Relaxed structures from a DFT study of As substituting for Si at the Σ5 (310)[001] symmetric tilt grain boundary in diamond-cubic Si

They can include metastable forms and reference structures, such as a clean host or a free molecule. Learned potentials proposed many of the starting structures, and made any amorphous part.

A periodic cell (AsSi143, charge +1), relaxed in r2SCAN:
144
Lattice="5.4442 8.6081 0 -5.4442 8.6081 0 0 0 31.271" pbc="T T T"
Si -0.728 3.427 0.381
Si -0.728 12.034 0.381
Si -2.534 10.483 0.903
Si 2.911 10.483 0.903
Si -1.738 5.469 0.981
Si -1.738 14.077 0.981
Si -0.311 7.246 1.687
Si -0.311 15.853 1.687
Si 1.071 3.024 1.884
Si 1.071 11.632 1.884
Si -1.617 9.035 2.55
Si 3.828 9.034 2.549
Si 2.346 4.776 2.735
Si 2.346 13.383 2.735
Si 1.025 6.523 3.502
Si 1.025 15.129 3.504
Si -0.258 2.082 3.563
Si -0.258 10.69 3.563
Si -3.01 8.218 4.31
Si 2.437 8.217 4.31
Si -1.655 3.846 4.357
Si -1.655 12.454 4.358
Si -0.317 5.603 5.204
Si -0.317 14.21 5.208
Si -4.347 9.89 5.28
Si 1.099 9.889 5.278
Si -1.675 7.321 6.062
Si 3.772 7.323 6.065
Si -3.005 11.633 6.101
Si 2.441 11.63 6.102
Si 1.059 4.753 6.92
Si 1.064 13.359 6.922
Si -0.288 9.012 6.957
Si 5.155 9.017 6.964
Si -3.028 6.458 7.805
Si 2.417 6.454 7.804
Si -1.632 10.758 7.798
Si 3.808 10.765 7.807
Si -0.301 12.509 8.646
Si -0.287 3.9 8.651
Si -4.386 8.158 8.693
Si 1.058 8.157 8.685
Si -1.68 5.587 9.547
Si -3.009 9.902 9.496
Si 2.449 9.873 9.511
Si -1.673 14.206 9.551
Si 1.09 3.022 10.339
Si 1.136 11.655 10.297
Si -0.295 7.29 10.409
Si -0.315 15.922 10.412
Si -1.696 9.01 11.229
Si 2.436 4.692 11.295
Si 3.793 9.069 11.264
Si 2.444 13.315 11.326
Si -0.257 2.224 12.062
Si 1.024 6.377 12.133
As -0.256 10.822 12.051
Si 1.021 15.005 12.117
Si -3.102 8.138 12.915
Si 2.352 8.126 12.878
Si -1.613 3.878 13.079
Si -1.653 12.516 13.106
Si -4.383 9.892 13.747
Si 1.083 9.854 13.789
Si -0.309 5.664 13.953
Si -0.297 14.286 13.95
Si -1.736 7.439 14.661
Si 3.693 7.446 14.656
Si -2.544 11.032 14.74
Si 2.915 11.052 14.737
Si -0.739 9.487 15.271
Si 4.715 9.486 15.258
Si 0.724 5.185 16.031
Si 0.726 13.797 16.032
Si 1.731 3.146 16.636
Si -2.914 6.739 16.556
Si 2.526 6.736 16.555
Si 1.733 11.754 16.632
Si 0.305 1.364 17.338
Si 0.311 9.976 17.343
Si -1.074 5.588 17.534
Si -1.075 14.198 17.533
Si -3.83 8.186 18.203
Si 1.616 8.185 18.204
Si -2.349 3.837 18.387
Si -2.348 12.447 18.387
Si -1.028 2.09 19.155
Si 0.253 6.53 19.216
Si -1.03 10.699 19.156
Si 0.253 15.139 19.215
Si 1.652 4.767 20.011
Si -2.439 9.003 19.964
Si 3.007 9.003 19.964
Si 1.652 13.375 20.01
Si 0.314 3.009 20.858
Si -1.101 7.331 20.933
Si 4.343 7.331 20.933
Si 0.315 11.617 20.857
Si -3.774 9.898 21.718
Si 1.671 9.898 21.717
Si -2.444 5.589 21.755
Si 3 5.589 21.756
Si -1.064 3.86 22.572
Si -5.158 8.205 22.614
Si 0.286 8.205 22.614
Si -1.064 12.467 22.572
Si -3.814 6.459 23.457
Si 1.631 6.459 23.457
Si -2.418 10.763 23.458
Si 3.027 10.763 23.458
Si 0.286 4.713 24.301
Si -1.064 9.058 24.343
Si 4.381 9.058 24.343
Si 0.286 13.321 24.301
Si 1.67 3.02 25.198
Si -2.444 7.328 25.159
Si 3 7.328 25.159
Si 1.67 11.628 25.198
Si -1.101 5.587 25.982
Si -1.101 14.195 25.982
Si 0.315 1.3 26.057
Si 0.314 9.908 26.057
Si -3.792 8.151 26.904
Si 1.652 8.151 26.904
Si -2.438 3.914 26.951
Si -2.438 12.523 26.951
Si 0.254 6.387 27.699
Si 0.254 14.995 27.699
Si -1.028 2.219 27.759
Si -1.028 10.827 27.759
Si -2.348 9.08 28.527
Si 3.096 9.08 28.527
Si 1.614 4.731 28.711
Si 1.614 13.339 28.711
Si -1.073 7.329 29.379
Si 4.371 7.329 29.38
Si 0.308 2.942 29.574
Si 0.308 11.55 29.574
Si -3.71 9.773 30.281
Si 1.734 9.773 30.28
Si -2.914 6.179 30.358
Si 2.53 6.179 30.358
Si -4.717 7.73 30.882
Si 0.727 7.731 30.881

A periodic cell (AsSi143, charge +1), relaxed in r2SCAN:
144
Lattice="5.4442 8.6081 0 -5.4442 8.6081 0 0 0 31.271" pbc="T T T"
Si -0.729 3.426 0.384
Si -0.729 12.034 0.384
Si -2.534 10.482 0.907
Si 2.911 10.483 0.907
Si -1.738 5.468 0.985
Si -1.738 14.076 0.985
Si -0.311 7.246 1.691
Si -0.311 15.854 1.691
Si 1.07 3.024 1.887
Si 1.071 11.633 1.887
Si -1.617 9.035 2.554
Si 3.827 9.035 2.554
Si 2.345 4.776 2.739
Si 2.345 13.384 2.74
Si 1.024 6.524 3.507
Si 1.025 15.132 3.507
Si -0.258 2.083 3.567
Si -0.258 10.691 3.567
Si -3.01 8.219 4.314
Si 2.435 8.219 4.314
Si -1.656 3.848 4.363
Si -1.656 12.455 4.362
Si -0.318 5.606 5.21
Si -0.318 14.213 5.209
Si -4.346 9.892 5.284
Si 1.098 9.892 5.283
Si -1.675 7.325 6.069
Si 3.771 7.324 6.068
Si -3.004 11.634 6.107
Si 2.44 11.633 6.107
Si 1.06 4.756 6.924
Si 1.06 13.363 6.924
Si -0.29 9.018 6.964
Si 5.154 9.018 6.965
Si -3.032 6.46 7.809
Si 2.415 6.46 7.81
Si -1.635 10.765 7.808
Si 3.809 10.764 7.809
Si -0.289 3.902 8.652
Si -4.388 8.165 8.695
Si 1.06 8.166 8.692
Si -0.291 12.511 8.654
Si -1.675 5.594 9.547
Si -3.006 9.894 9.507
Si 2.439 9.895 9.512
Si -1.673 14.205 9.553
Si 1.096 3.026 10.334
Si 1.101 11.641 10.335
Si -0.316 7.311 10.405
Si -0.319 15.927 10.416
Si -1.655 9.068 11.247
Si 2.433 4.697 11.303
Si 3.781 9.077 11.263
Si 2.437 13.314 11.307
Si -0.269 10.838 12.042
Si -0.261 2.233 12.053
Si 1.02 6.389 12.11
Si 1.024 15.005 12.119
Si 2.35 8.121 12.891
Si -3.098 8.155 12.874
Si -1.624 3.886 13.071
Si -1.606 12.503 13.064
Si -4.392 9.886 13.738
Si 1.102 9.916 13.693
Si -0.292 5.663 13.94
Si -0.301 14.286 13.941
Si -1.776 7.403 14.631
Si 3.706 7.443 14.653
Si 2.923 11.042 14.732
Si -2.589 11.095 14.701
As -0.727 9.495 15.253
Si 4.717 9.482 15.259
Si 0.736 5.176 16.021
Si 0.728 13.802 16.018
Si 2.538 6.726 16.545
Si -2.904 6.734 16.568
Si 1.746 11.767 16.614
Si 1.736 3.13 16.65
Si 0.305 1.353 17.338
Si 0.356 9.997 17.383
Si -1.064 5.571 17.53
Si -1.063 14.196 17.532
Si -3.829 8.18 18.209
Si 1.625 8.159 18.201
Si -2.346 3.827 18.39
Si -2.341 12.449 18.388
Si -1.025 2.08 19.156
Si 0.252 6.517 19.217
Si -1.04 10.693 19.163
Si 0.256 15.131 19.219
Si 1.656 4.759 20.015
Si -2.439 8.991 19.97
Si 3.007 8.997 19.967
Si 1.656 13.368 20.012
Si 0.315 3.002 20.86
Si -1.098 7.321 20.935
Si 4.344 7.323 20.935
Si 0.321 11.609 20.86
Si -3.773 9.892 21.722
Si 1.672 9.889 21.721
Si -2.442 5.581 21.759
Si 3.001 5.582 21.76
Si -1.061 3.853 22.576
Si -5.158 8.199 22.617
Si 0.287 8.197 22.618
Si -1.063 12.46 22.574
Si -3.813 6.452 23.459
Si 1.633 6.452 23.462
Si -2.417 10.756 23.462
Si 3.028 10.757 23.461
Si 0.287 4.707 24.305
Si -1.062 9.052 24.346
Si 4.382 9.052 24.346
Si 0.288 13.314 24.303
Si 1.672 3.014 25.202
Si -2.444 7.323 25.162
Si 3.001 7.323 25.163
Si 1.672 11.622 25.201
Si -1.101 5.582 25.986
Si -1.1 14.189 25.985
Si 0.315 1.296 26.061
Si 0.315 9.903 26.06
Si -3.791 8.146 26.907
Si 1.653 8.146 26.907
Si -2.438 3.91 26.955
Si -2.437 12.518 26.956
Si 0.255 6.383 27.702
Si 0.255 14.991 27.702
Si -1.027 2.215 27.763
Si -1.027 10.823 27.763
Si -2.348 9.077 28.53
Si 3.096 9.077 28.53
Si 1.615 4.728 28.715
Si 1.615 13.336 28.715
Si -1.073 7.326 29.382
Si 4.371 7.325 29.381
Si 0.308 2.94 29.579
Si 0.308 11.548 29.578
Si -3.709 9.771 30.284
Si 1.735 9.771 30.285
Si -2.914 6.176 30.362
Si 2.53 6.177 30.362
Si -4.718 7.728 30.884
Si 0.726 7.729 30.885

A periodic cell (AsSi143, charge +1), relaxed in r2SCAN:
144
Lattice="5.4442 8.6081 0 -5.4442 8.6081 0 0 0 31.271" pbc="T T T"
Si -0.727 3.426 0.381
Si -0.728 12.033 0.382
Si -2.534 10.482 0.905
Si 2.911 10.482 0.904
Si -1.737 5.468 0.982
Si -1.737 14.076 0.982
Si -0.31 7.246 1.687
Si -0.31 15.853 1.687
Si 1.071 3.025 1.886
Si 1.072 11.631 1.886
Si -1.616 9.035 2.551
Si 3.828 9.036 2.55
Si 2.347 4.776 2.737
Si 2.346 13.384 2.736
Si 1.025 6.524 3.503
Si 1.026 15.132 3.503
Si -0.258 2.083 3.564
Si -0.257 10.691 3.565
Si -3.009 8.219 4.31
Si 2.436 8.22 4.31
Si -1.657 3.847 4.359
Si -1.653 12.456 4.36
Si -0.318 5.605 5.204
Si -0.314 14.214 5.207
Si -4.345 9.891 5.279
Si 1.1 9.892 5.283
Si -1.673 7.324 6.065
Si 3.774 7.326 6.062
Si -3.002 11.632 6.103
Si 2.441 11.636 6.107
Si 1.061 4.753 6.917
Si 1.061 13.367 6.926
Si -0.293 9.018 6.962
Si 5.158 9.019 6.962
Si -3.026 6.466 7.811
Si 2.417 6.456 7.799
Si -1.634 10.766 7.807
Si 3.811 10.763 7.805
Si -0.284 3.9 8.646
Si -4.386 8.168 8.696
Si 1.078 8.17 8.683
Si -0.288 12.508 8.654
Si -2.996 9.893 9.511
Si 2.443 9.902 9.512
Si -1.668 14.215 9.542
Si -1.678 5.579 9.554
Si 1.084 3.018 10.338
Si 1.095 11.638 10.338
Si -0.347 7.341 10.367
Si -0.309 15.921 10.416
Si 3.79 9.07 11.248
Si 2.476 4.657 11.294
Si -1.665 9.081 11.278
Si 2.432 13.308 11.313
Si -0.252 2.217 12.068
As 1.022 6.398 12.128
Si -0.261 10.844 12.054
Si 1.022 14.999 12.124
Si -3.102 8.136 12.893
Si 2.373 8.191 12.925
Si -1.626 3.866 13.064
Si -1.618 12.491 13.102
Si -4.373 9.885 13.749
Si 1.047 9.909 13.751
Si -0.301 14.277 13.947
Si -0.349 5.647 13.997
Si 3.712 7.432 14.669
Si -1.75 7.463 14.658
Si -2.539 11.035 14.737
Si 2.914 11.035 14.729
Si -0.73 9.494 15.269
Si 4.72 9.482 15.254
Si 0.748 5.179 16.041
Si 0.728 13.788 16.026
Si 1.736 3.129 16.636
Si -2.916 6.733 16.55
Si 2.537 6.738 16.564
Si 1.734 11.744 16.626
Si 0.303 1.356 17.339
Si 0.309 9.971 17.344
Si -1.073 5.584 17.526
Si -1.069 14.187 17.533
Si -3.829 8.18 18.201
Si 1.615 8.183 18.207
Si -2.346 3.83 18.38
Si -2.348 12.439 18.388
Si -1.028 2.085 19.155
Si 0.255 6.524 19.212
Si -1.027 10.693 19.158
Si 0.255 15.132 19.214
Si 1.654 4.761 20.011
Si -2.438 8.997 19.962
Si 3.007 8.999 19.966
Si 1.656 13.369 20.006
Si 0.315 3.004 20.857
Si -1.101 7.324 20.929
Si 4.345 7.326 20.932
Si 0.317 11.613 20.858
Si -3.773 9.893 21.716
Si 1.671 9.894 21.719
Si -2.443 5.583 21.754
Si 3.001 5.585 21.755
Si -1.062 3.855 22.572
Si -5.157 8.2 22.614
Si 0.287 8.199 22.612
Si -1.062 12.464 22.572
Si -3.812 6.454 23.456
Si 1.632 6.455 23.457
Si -2.416 10.759 23.456
Si 3.028 10.759 23.458
Si 0.287 4.709 24.301
Si -1.063 9.053 24.341
Si 4.382 9.054 24.343
Si 0.287 13.317 24.301
Si 1.672 3.016 25.197
Si -2.443 7.324 25.158
Si 3.001 7.325 25.159
Si 1.671 11.624 25.198
Si -1.1 5.583 25.982
Si -1.1 14.191 25.982
Si 0.316 1.297 26.057
Si 0.315 9.904 26.056
Si -3.791 8.147 26.903
Si 1.653 8.147 26.904
Si -2.437 3.911 26.952
Si -2.437 12.519 26.951
Si 0.255 6.384 27.699
Si 0.255 14.992 27.699
Si -1.027 2.216 27.759
Si -1.027 10.823 27.759
Si -2.347 9.076 28.527
Si 3.097 9.077 28.527
Si 1.615 4.728 28.711
Si 1.615 13.336 28.712
Si -1.073 7.325 29.379
Si 4.372 7.326 29.379
Si 0.309 2.94 29.575
Si 0.308 11.547 29.575
Si -3.709 9.771 30.281
Si 1.735 9.771 30.281
Si -2.914 6.176 30.359
Si 2.531 6.176 30.359
Si -4.717 7.728 30.882
Si 0.727 7.728 30.881

A periodic cell (AsSi143, charge +1), relaxed in r2SCAN:
144
Lattice="5.4442 8.6081 0 -5.4442 8.6081 0 0 0 31.271" pbc="T T T"
Si -0.729 3.426 0.384
Si -0.729 12.033 0.384
Si -2.534 10.482 0.907
Si 2.91 10.482 0.907
Si -1.738 5.468 0.984
Si -1.738 14.076 0.984
Si -0.311 7.245 1.69
Si -0.311 15.853 1.689
Si 1.071 3.023 1.888
Si 1.07 11.632 1.887
Si -1.617 9.034 2.554
Si 3.827 9.034 2.553
Si 2.345 4.775 2.738
Si 2.345 13.383 2.738
Si 1.025 6.522 3.506
Si 1.025 15.13 3.505
Si -0.258 2.081 3.566
Si -0.258 10.69 3.567
Si -3.009 8.217 4.313
Si 2.435 8.217 4.312
Si -1.656 3.845 4.36
Si -1.657 12.454 4.362
Si -0.318 5.602 5.207
Si -0.317 14.211 5.207
Si -4.346 9.888 5.283
Si 1.099 9.889 5.282
Si -1.673 7.321 6.067
Si 3.771 7.322 6.066
Si -3.005 11.631 6.107
Si 2.442 11.63 6.106
Si 1.058 4.752 6.923
Si 1.061 13.359 6.921
Si -0.288 9.014 6.963
Si 5.155 9.015 6.965
Si -3.028 6.454 7.808
Si 2.412 6.457 7.805
Si -1.634 10.759 7.806
Si 3.812 10.761 7.809
Si -0.288 12.503 8.648
Si -0.289 3.9 8.655
Si -4.378 8.161 8.693
Si 1.059 8.161 8.693
Si -3 9.891 9.511
Si 2.443 9.889 9.508
Si -1.674 14.195 9.541
Si -1.676 5.594 9.553
Si 1.098 3.019 10.336
Si 1.096 11.628 10.33
Si -0.314 7.31 10.412
Si -0.332 15.923 10.399
Si 2.43 4.706 11.295
Si -1.658 9.065 11.257
Si 3.791 9.075 11.257
Si 2.442 13.284 11.313
Si -0.252 2.226 12.057
Si 1.015 6.385 12.121
Si -0.234 10.815 12.057
Si 1.059 15.025 12.069
Si 2.345 8.132 12.865
Si -3.087 8.151 12.902
Si -1.651 12.434 13.047
Si -1.613 3.874 13.079
Si -4.369 9.9 13.74
Si 1.077 9.874 13.751
Si -0.308 5.662 13.943
As -0.31 14.281 13.941
Si -1.733 7.438 14.649
Si 3.663 7.494 14.672
Si 2.916 11.032 14.723
Si -2.523 11.033 14.751
Si -0.72 9.477 15.258
Si 4.74 9.501 15.263
Si 0.718 5.177 16.021
Si 0.74 13.795 16.091
Si 1.731 3.142 16.634
Si 2.516 6.727 16.558
Si -2.901 6.757 16.554
Si 1.739 11.729 16.621
Si 0.309 1.365 17.349
Si 0.302 9.965 17.339
Si -1.072 5.587 17.531
Si -1.088 14.2 17.544
Si -3.827 8.188 18.208
Si 1.615 8.185 18.208
Si -2.356 3.841 18.382
Si -2.353 12.438 18.39
Si -1.034 2.092 19.155
Si 0.252 6.527 19.216
Si -1.026 10.696 19.157
Si 0.257 15.139 19.219
Si 1.651 4.765 20.014
Si -2.436 9.003 19.969
Si 3.006 9.002 19.967
Si 1.651 13.372 20.013
Si 0.31 3.009 20.859
Si -1.099 7.33 20.935
Si 4.342 7.329 20.935
Si 0.314 11.615 20.861
Si -3.777 9.898 21.719
Si 1.67 9.896 21.721
Si -2.444 5.589 21.758
Si 2.999 5.587 21.759
Si -1.065 3.859 22.576
Si -5.158 8.203 22.616
Si 0.286 8.203 22.618
Si -1.064 12.466 22.575
Si -3.814 6.457 23.46
Si 1.631 6.458 23.461
Si -2.42 10.762 23.46
Si 3.026 10.762 23.461
Si 0.286 4.712 24.304
Si -1.065 9.057 24.345
Si 4.38 9.056 24.345
Si 0.286 13.32 24.304
Si 1.67 3.019 25.201
Si -2.445 7.327 25.162
Si 3 7.327 25.162
Si 1.67 11.626 25.201
Si -1.102 5.586 25.986
Si -1.102 14.194 25.985
Si 0.314 1.299 26.06
Si 0.313 9.907 26.06
Si -3.792 8.15 26.907
Si 1.652 8.15 26.907
Si -2.439 3.914 26.955
Si -2.439 12.522 26.955
Si 0.254 6.386 27.702
Si 0.254 14.994 27.702
Si -1.028 2.218 27.762
Si -1.029 10.826 27.762
Si -2.349 9.079 28.53
Si 3.095 9.079 28.529
Si 1.613 4.731 28.715
Si 1.614 13.339 28.715
Si -1.074 7.328 29.382
Si 4.37 7.328 29.382
Si 0.308 2.941 29.578
Si 0.307 11.55 29.578
Si -3.71 9.772 30.284
Si 1.734 9.773 30.284
Si -2.914 6.178 30.361
Si 2.53 6.178 30.361
Si -4.718 7.73 30.884
Si 0.726 7.73 30.884

A periodic cell (AsSi143, charge +1), relaxed in r2SCAN:
144
Lattice="5.4442 8.6081 0 -5.4442 8.6081 0 0 0 31.271" pbc="T T T"
Si -0.728 3.427 0.383
Si -0.727 12.035 0.382
Si -2.532 10.483 0.905
Si 2.912 10.484 0.905
Si -1.737 5.469 0.983
Si -1.737 14.077 0.982
Si -0.31 7.247 1.688
Si -0.31 15.854 1.688
Si 1.072 3.025 1.886
Si 1.072 11.633 1.886
Si -1.616 9.036 2.552
Si 3.829 9.035 2.551
Si 2.346 4.776 2.737
Si 2.346 13.384 2.737
Si 1.026 6.523 3.504
Si 1.025 15.132 3.504
Si -0.257 2.083 3.564
Si -0.256 10.691 3.565
Si -3.009 8.219 4.312
Si 2.436 8.218 4.311
Si -1.654 3.846 4.359
Si -1.655 12.455 4.359
Si -0.317 5.604 5.205
Si -0.316 14.212 5.206
Si -4.347 9.89 5.282
Si 1.101 9.89 5.281
Si -1.673 7.322 6.065
Si 3.772 7.324 6.066
Si -3.003 11.632 6.103
Si 2.444 11.632 6.104
Si 1.06 4.752 6.92
Si 1.064 13.362 6.919
Si -0.287 9.014 6.961
Si 5.154 9.018 6.965
Si -3.027 6.457 7.807
Si 2.41 6.459 7.804
Si -1.634 10.759 7.802
Si 3.808 10.764 7.811
Si -0.288 12.504 8.643
Si -0.288 3.904 8.651
Si -4.384 8.16 8.689
Si 1.059 8.164 8.693
Si -2.999 9.886 9.503
Si 2.439 9.89 9.515
Si -1.657 14.208 9.536
Si -1.676 5.592 9.552
Si 1.089 3.004 10.333
Si 1.1 11.646 10.33
Si -0.31 7.306 10.41
Si -0.316 15.928 10.41
Si 2.399 4.722 11.251
Si -1.675 9.051 11.258
Si 3.787 9.072 11.26
Si 2.444 13.301 11.313
Si -0.224 10.778 12.04
Si -0.263 2.228 12.06
Si 1.016 6.4 12.138
Si 1.026 14.995 12.102
Si -3.101 8.128 12.898
Si 2.352 8.143 12.886
Si -1.619 3.879 13.081
As -1.62 12.483 13.072
Si -4.388 9.876 13.731
Si 1.079 9.891 13.761
Si -0.312 5.664 13.951
Si -0.273 14.325 13.963
Si -1.742 7.439 14.654
Si 3.686 7.453 14.661
Si 2.919 11.043 14.736
Si -2.552 10.983 14.762
Si -0.713 9.474 15.262
Si 4.722 9.488 15.258
Si 0.724 5.192 16.027
Si 0.725 13.78 16.043
Si 1.733 3.157 16.64
Si -2.913 6.736 16.552
Si 2.528 6.737 16.56
Si 1.742 11.741 16.634
Si 0.313 1.362 17.337
Si 0.308 9.973 17.345
Si -1.073 5.585 17.535
Si -1.075 14.198 17.538
Si -3.826 8.183 18.203
Si 1.615 8.185 18.208
Si -2.347 3.835 18.39
Si -2.345 12.446 18.394
Si -1.023 2.089 19.155
Si 0.253 6.529 19.217
Si -1.028 10.696 19.159
Si 0.256 15.138 19.218
Si 1.652 4.766 20.014
Si -2.437 9 19.966
Si 3.01 9.003 19.964
Si 1.655 13.373 20.013
Si 0.316 3.007 20.861
Si -1.1 7.329 20.936
Si 4.345 7.33 20.934
Si 0.316 11.616 20.86
Si -3.772 9.896 21.72
Si 1.674 9.898 21.719
Si -2.443 5.588 21.758
Si 3.002 5.588 21.758
Si -1.062 3.859 22.575
Si -5.157 8.204 22.616
Si 0.289 8.204 22.616
Si -1.062 12.466 22.575
Si -3.812 6.458 23.46
Si 1.633 6.458 23.46
Si -2.416 10.762 23.459
Si 3.028 10.762 23.46
Si 0.288 4.712 24.303
Si -1.061 9.057 24.344
Si 4.382 9.057 24.345
Si 0.287 13.32 24.303
Si 1.672 3.019 25.2
Si -2.442 7.328 25.161
Si 3.002 7.328 25.161
Si 1.672 11.627 25.2
Si -1.1 5.586 25.984
Si -1.1 14.194 25.985
Si 0.316 1.3 26.059
Si 0.316 9.908 26.059
Si -3.79 8.15 26.905
Si 1.654 8.15 26.906
Si -2.437 3.914 26.954
Si -2.437 12.522 26.954
Si 0.255 6.387 27.701
Si 0.256 14.995 27.701
Si -1.027 2.219 27.761
Si -1.027 10.827 27.761
Si -2.347 9.08 28.529
Si 3.097 9.08 28.529
Si 1.615 4.731 28.713
Si 1.615 13.339 28.713
Si -1.072 7.329 29.381
Si 4.372 7.329 29.381
Si 0.309 2.942 29.576
Si 0.309 11.551 29.576
Si -3.709 9.773 30.283
Si 1.735 9.773 30.282
Si -2.913 6.179 30.36
Si 2.531 6.179 30.36
Si -4.716 7.731 30.883
Si 0.728 7.731 30.883

A periodic cell (AsSi143, charge +1), relaxed in r2SCAN:
144
Lattice="5.4442 8.6081 0 -5.4442 8.6081 0 0 0 31.271" pbc="T T T"
Si -0.728 3.43 0.386
Si -0.727 12.038 0.386
Si -2.532 10.487 0.908
Si 2.912 10.486 0.908
Si -1.737 5.473 0.986
Si -1.736 14.081 0.986
Si -0.31 7.249 1.693
Si -0.309 15.858 1.692
Si 1.072 3.029 1.888
Si 1.072 11.637 1.89
Si -1.615 9.04 2.555
Si 3.829 9.039 2.555
Si 2.347 4.78 2.74
Si 2.347 13.389 2.741
Si 1.026 6.526 3.51
Si 1.026 15.136 3.508
Si -0.256 2.087 3.568
Si -0.257 10.695 3.568
Si -3.007 8.223 4.316
Si 2.436 8.223 4.314
Si -1.654 3.851 4.363
Si -1.655 12.459 4.363
Si -0.316 5.606 5.213
Si -0.317 14.216 5.21
Si -4.345 9.895 5.285
Si 1.099 9.894 5.284
Si -1.672 7.327 6.069
Si 3.769 7.327 6.069
Si -3.002 11.637 6.108
Si 2.442 11.636 6.107
Si 1.061 4.756 6.931
Si 1.06 13.364 6.924
Si -0.287 9.02 6.966
Si 5.155 9.019 6.964
Si -3.029 6.459 7.808
Si 2.415 6.463 7.813
Si -1.632 10.766 7.807
Si 3.81 10.764 7.808
Si -0.293 3.9 8.659
Si -4.386 8.161 8.692
Si 1.059 8.168 8.698
Si -0.288 12.51 8.654
Si -3.004 9.89 9.504
Si 2.441 9.901 9.512
Si -1.676 5.596 9.552
Si -1.676 14.2 9.551
Si 1.108 3.026 10.336
Si 1.096 11.639 10.34
Si -0.317 7.31 10.413
Si -0.315 15.916 10.408
Si -1.651 9.081 11.247
Si 2.431 4.705 11.31
Si 3.775 9.049 11.257
Si 2.44 13.308 11.311
Si -0.299 2.239 12.018
Si 1.016 6.394 12.121
Si -0.252 10.833 12.06
Si 1.006 14.991 12.125
Si -3.056 8.098 12.869
Si 2.341 8.135 12.893
Si -1.622 3.889 13.092
Si -1.621 12.486 13.06
As -4.38 9.883 13.74
Si 1.066 9.886 13.742
Si -0.307 5.675 13.945
Si -0.308 14.261 13.955
Si 3.698 7.424 14.643
Si -1.744 7.443 14.674
Si 2.894 11.047 14.728
Si -2.499 11.064 14.761
Si -0.716 9.477 15.262
Si 4.667 9.474 15.295
Si 0.721 5.196 16.026
Si 0.724 13.782 16.033
Si 1.719 3.149 16.631
Si -2.921 6.727 16.56
Si 2.534 6.739 16.557
Si 1.734 11.742 16.639
Si 0.316 1.358 17.345
Si 0.305 9.968 17.347
Si -1.074 5.585 17.535
Si -1.074 14.189 17.534
Si -3.828 8.174 18.209
Si 1.613 8.18 18.208
Si -2.349 3.833 18.389
Si -2.35 12.437 18.386
Si -1.032 2.085 19.156
Si 0.251 6.524 19.219
Si -1.032 10.691 19.16
Si 0.249 15.13 19.219
Si 1.65 4.759 20.01
Si -2.44 8.996 19.97
Si 3.005 8.996 19.967
Si 1.652 13.368 20.014
Si 0.314 3.001 20.86
Si -1.102 7.324 20.937
Si 4.342 7.324 20.937
Si 0.312 11.612 20.861
Si -3.776 9.892 21.723
Si 1.669 9.893 21.72
Si -2.446 5.583 21.76
Si 2.998 5.582 21.757
Si -1.065 3.853 22.575
Si -5.161 8.199 22.619
Si 0.285 8.2 22.617
Si -1.065 12.463 22.577
Si -3.815 6.454 23.462
Si 1.629 6.453 23.459
Si -2.419 10.758 23.462
Si 3.024 10.758 23.461
Si 0.285 4.708 24.304
Si -1.064 9.054 24.347
Si 4.379 9.054 24.347
Si 0.284 13.317 24.306
Si 1.67 3.016 25.202
Si -2.445 7.325 25.163
Si 2.998 7.324 25.162
Si 1.67 11.625 25.202
Si -1.102 5.584 25.986
Si -1.102 14.192 25.987
Si 0.313 1.298 26.061
Si 0.314 9.906 26.062
Si -3.792 8.149 26.908
Si 1.652 8.149 26.907
Si -2.439 3.913 26.956
Si -2.439 12.521 26.956
Si 0.254 6.386 27.703
Si 0.254 14.994 27.703
Si -1.028 2.218 27.764
Si -1.028 10.827 27.764
Si -2.348 9.079 28.531
Si 3.096 9.079 28.531
Si 1.614 4.732 28.716
Si 1.614 13.34 28.716
Si -1.073 7.329 29.383
Si 4.372 7.329 29.383
Si 0.308 2.943 29.579
Si 0.308 11.551 29.579
Si -3.709 9.775 30.285
Si 1.735 9.774 30.286
Si -2.914 6.18 30.363
Si 2.531 6.18 30.363
Si -4.717 7.733 30.886
Si 0.727 7.732 30.886
